Relaxed surfaces of CuAl3Co2 (P4/mmm)

Miller indices refer to the conventional cell with roughly a = 2.9 Å, c = 8.7 Å. A slab's termination, or an adsorbate's site, needn't be the most stable one. Unless it was free, the lattice is the bulk crystal's, which may come from another functional.

A (001) slab (12 Al, 8 Co and 4 Cu atoms), relaxed in r2SCAN with the first 12 atoms held:
24
Lattice="2.8745 0 0 0 5.6433 0 0 0 30.1639" pbc="T T F"
Co 0 0 11.324
Co 0 2.822 11.324
Al 1.437 1.411 12.709
Al 1.437 4.232 12.709
Cu 0 0 14.291
Cu 0 2.822 14.291
Al 1.437 1.411 15.873
Al 1.437 4.232 15.873
Co 0 0 17.258
Co 0 2.822 17.258
Al 1.437 1.411 18.692
Al 1.437 4.232 18.692
Al 1.437 1.411 7.102
Al 1.437 4.232 7.102
Co 0 0 8.398
Co 0 2.822 8.398
Al 1.437 1.411 9.891
Al 1.437 4.232 9.891
Co 0 0 20.108
Co 0 2.822 20.108
Al 1.437 1.411 21.542
Al 1.437 4.232 21.542
Cu 0 0 23.043
Cu 0 2.822 23.043

A (001) slab (24 Al, 16 Co and 8 Cu atoms), relaxed in r2SCAN:
48
Lattice="2.8745 0 0 0 11.2866 0 0 0 31.746" pbc="T T F"
Cu 0 0.116 7.15
Cu 0 2.705 7.148
Al 1.437 4.204 8.563
Al 1.437 9.903 8.565
Al 1.437 1.411 8.686
Al 1.437 7.054 8.746
Co 0 5.628 9.986
Co 0 8.48 9.987
Co 0 2.825 10.075
Co 0 11.283 10.074
Al 1.437 1.411 11.493
Al 1.437 4.235 11.465
Al 1.437 7.054 11.469
Al 1.437 9.874 11.466
Co 0 2.826 12.92
Co 0 5.644 12.895
Co 0 8.464 12.895
Co 0 11.283 12.92
Al 1.437 1.411 14.302
Al 1.437 4.237 14.291
Al 1.437 7.054 14.281
Al 1.437 9.871 14.291
Cu 0 2.83 15.873
Cu 0 5.651 15.873
Cu 0 8.457 15.873
Cu 0 11.279 15.873
Al 1.437 1.411 17.444
Al 1.437 4.237 17.455
Al 1.437 7.054 17.465
Al 1.437 9.871 17.455
Co 0 2.825 18.826
Co 0 11.283 18.826
Co 0 5.644 18.851
Co 0 8.465 18.851
Al 1.437 1.411 20.253
Al 1.437 4.234 20.28
Al 1.437 7.054 20.277
Al 1.437 9.873 20.281
Co 0 2.825 21.672
Co 0 11.283 21.671
Co 0 5.628 21.759
Co 0 8.48 21.76
Al 1.437 7.054 23
Al 1.437 1.41 23.06
Al 1.437 4.205 23.181
Al 1.437 9.904 23.183
Cu 0 0.117 24.598
Cu 0 2.705 24.596

A (103) slab (18 Al, 12 Co and 6 Cu atoms, net moment 0.1 μB), relaxed in r2SCAN:
36
Lattice="2.8745 0 0 0 12.2127 0 0 0 24.4688" pbc="T T F"
Al 1.437 9.876 6.98
Al 1.437 1.66 7.131
Co 0 3.671 7.227
Al 1.437 5.631 7.174
Cu 0 7.763 7.192
Co 0 11.86 7.191
Al 1.437 11.868 9.094
Co 0 1.634 9.203
Al 1.437 3.654 9.174
Co 0 5.682 9.216
Cu 0 9.751 9.189
Al 1.437 7.635 9.251
Al 1.437 1.638 11.146
Co 0 3.62 11.196
Al 1.437 5.631 11.215
Co 0 7.647 11.237
Cu 0 11.738 11.213
Al 1.437 9.616 11.294
Al 1.437 3.596 13.174
Co 0 5.565 13.232
Cu 0 1.474 13.256
Al 1.437 7.582 13.254
Co 0 9.592 13.273
Al 1.437 11.574 13.322
Al 1.437 5.577 15.218
Cu 0 3.462 15.28
Co 0 7.53 15.252
Al 1.437 9.558 15.294
Co 0 11.578 15.265
Al 1.437 1.344 15.375
Co 0 9.542 17.242
Co 0 1.352 17.278
Cu 0 5.449 17.277
Al 1.437 7.582 17.295
Al 1.437 11.553 17.338
Al 1.437 3.336 17.489

A (110) slab (36 Al, 24 Co and 12 Cu atoms), relaxed in r2SCAN:
72
Lattice="8.0559 0 0 -4.028 8.803 0 0 0 24.2082" pbc="T T F"
Al -0.075 1.56 7.003
Al 3.953 1.56 7.003
Al -0.075 7.243 7.003
Al 3.953 7.243 7.003
Cu 1.932 0 7.064
Cu 5.96 0 7.064
Co 1.95 2.944 7.1
Co 5.978 2.944 7.1
Al -0.069 4.402 7.05
Al 3.959 4.402 7.05
Co -2.078 5.859 7.1
Co 1.95 5.859 7.1
Cu 3.942 0 9.105
Cu 7.97 0 9.105
Al 1.927 1.573 9.065
Al 5.955 1.573 9.065
Co -0.085 2.958 9.116
Co 3.943 2.958 9.116
Al 1.927 4.402 9.066
Al 5.955 4.402 9.066
Co -0.085 5.845 9.116
Co 3.943 5.845 9.116
Al -2.101 7.23 9.065
Al 1.927 7.23 9.065
Cu 1.901 0 11.098
Cu 5.929 0 11.098
Al -0.115 1.588 11.102
Al 3.913 1.588 11.102
Co 1.9 2.969 11.099
Co 5.928 2.969 11.099
Al -0.116 4.402 11.096
Al 3.912 4.402 11.096
Co -2.128 5.834 11.099
Co 1.9 5.834 11.099
Al -0.115 7.215 11.102
Al 3.913 7.215 11.102
Cu 3.88 0 13.111
Cu 7.908 0 13.111
Al 1.868 1.588 13.106
Al 5.896 1.588 13.106
Co -0.147 2.969 13.11
Co 3.881 2.969 13.11
Al 1.869 4.402 13.112
Al 5.897 4.402 13.112
Co -0.147 5.834 13.11
Co 3.881 5.834 13.11
Al -2.16 7.215 13.106
Al 1.868 7.215 13.106
Cu 1.838 0 15.103
Cu 5.866 0 15.103
Al -0.174 1.573 15.143
Al 3.854 1.573 15.143
Co 1.837 2.958 15.092
Co 5.865 2.958 15.092
Al -0.175 4.402 15.142
Al 3.853 4.402 15.142
Co -2.191 5.845 15.092
Co 1.837 5.845 15.092
Al -0.174 7.23 15.143
Al 3.854 7.23 15.143
Cu 3.849 0 17.144
Cu 7.877 0 17.144
Co -0.198 2.944 17.108
Co 3.83 2.944 17.108
Co -0.198 5.859 17.108
Co 3.83 5.859 17.108
Al 1.827 1.56 17.206
Al 5.855 1.56 17.206
Al 1.821 4.402 17.158
Al 5.849 4.402 17.158
Al -2.201 7.243 17.206
Al 1.827 7.243 17.206
